Relaxed crystal structures

Zn2AuAlS4 (I-42m), relaxed in r2SCAN+rVV10:
{"group": "I-42m", "cell": {"a": 5.472, "c": 10.66}, "sites": [["Au", "2a", 0, 0, 0], ["Zn", "4d", 0, 0.5, 0.25], ["Al", "2b", 0, 0, 0.5], ["S", "8i", 0.2311, 0.2311, 0.3718]]}

AgCd2AlS4 (I-42m), relaxed in PBEsol:
{"group": "I-42m", "cell": {"a": 5.732, "c": 11.025}, "sites": [["Ag", "2a", 0, 0, 0], ["Cd", "4d", 0, 0.5, 0.25], ["Al", "2b", 0, 0, 0.5], ["S", "8i", 0.2311, 0.2311, 0.3845]]}
